Relaxed structures: W(110) on N-ended Ti3AlN(001) (antiperovskite structure)

The metal film is strained to fit the substrate, and the learned potential PET-MAD placed it. DFT then relaxed the substrate's upper half and the film's two nearest planes, with the rest of the film rigid.

The substrate's slab alone (10 Al, 10 N and 30 Ti atoms), relaxed in r2SCAN+rVV10:
50
Lattice="4.1047 8.2094 0 -8.2094 4.1047 0 0 0 26.3568" pbc="T T F"
Al 0 0.001 5.521
Ti -2.053 2.053 5.5
Al -4.104 4.105 5.521
Al 0 4.105 5.521
Ti -6.157 6.157 5.5
Ti -2.053 6.157 5.5
Ti 2.052 6.157 5.5
Al -4.104 8.21 5.521
Al 0 8.21 5.521
Ti -2.053 10.262 5.5
Ti -4.105 2.052 7.528
N -2.052 2.052 7.528
Ti 0 2.052 7.528
Ti -6.157 4.105 7.528
Ti -2.052 4.105 7.528
Ti 2.052 4.105 7.528
N -6.157 6.157 7.528
Ti -4.105 6.157 7.528
N -2.052 6.157 7.528
Ti 0 6.157 7.528
N 2.052 6.157 7.528
Ti -2.052 8.209 7.528
Ti 2.052 8.209 7.528
Ti -4.105 10.262 7.528
N -2.052 10.262 7.528
Al 0 0 9.596
Ti -2.053 2.052 9.572
Al -4.105 4.105 9.596
Al 0 4.105 9.596
Ti -6.157 6.157 9.572
Ti -2.053 6.157 9.572
Ti 2.052 6.157 9.572
Al -4.105 8.209 9.596
Al 0 8.209 9.596
Ti -2.053 10.262 9.572
Ti -4.105 2.052 11.461
Ti 0 2.052 11.461
Ti -6.158 4.104 11.46
Ti -2.053 4.104 11.46
Ti 2.052 4.105 11.46
Ti -4.105 6.157 11.461
Ti 0 6.157 11.461
Ti -2.053 8.209 11.46
Ti 2.052 8.209 11.46
Ti -4.105 10.262 11.461
N -2.053 2.052 11.779
N -6.157 6.157 11.779
N -2.053 6.157 11.779
N 2.052 6.157 11.779
N -2.053 10.261 11.779

The strained film alone (48 W atoms), relaxed in r2SCAN+rVV10:
48
Lattice="4.1047 8.2094 0 -8.2094 4.1047 0 0 0 26.3568" pbc="T T F"
W -1.247 1.784 14.116
W -3.984 3.152 14.116
W 1.147 3.152 14.116
W -6.72 4.52 14.116
W -1.589 4.52 14.116
W -4.326 5.889 14.116
W 0.805 5.889 14.116
W -1.931 7.257 14.116
W 3.2 7.257 14.116
W -4.668 8.625 14.116
W 0.463 8.625 14.116
W -2.273 9.993 14.116
W 0.124 1.099 16.279
W -2.613 2.467 16.279
W -5.349 3.835 16.279
W -0.218 3.835 16.279
W -2.955 5.204 16.279
W 2.176 5.204 16.279
W -5.691 6.572 16.279
W -0.56 6.572 16.279
W -3.297 7.94 16.279
W 1.834 7.94 16.279
W -0.902 9.308 16.279
W -3.639 10.677 16.279
W -1.244 1.783 18.523
W -3.98 3.152 18.523
W 1.15 3.152 18.523
W -6.717 4.52 18.523
W -1.586 4.52 18.523
W -4.323 5.888 18.523
W 0.808 5.888 18.523
W -1.928 7.256 18.523
W 3.203 7.256 18.523
W -4.665 8.625 18.523
W 0.466 8.625 18.523
W -2.27 9.993 18.523
W 0.124 1.099 20.759
W -2.612 2.468 20.759
W -5.349 3.836 20.759
W -0.218 3.836 20.759
W -2.954 5.204 20.759
W 2.176 5.204 20.759
W -5.691 6.572 20.759
W -0.56 6.572 20.759
W -3.296 7.94 20.759
W 1.834 7.941 20.759
W -0.902 9.309 20.759
W -3.638 10.677 20.759
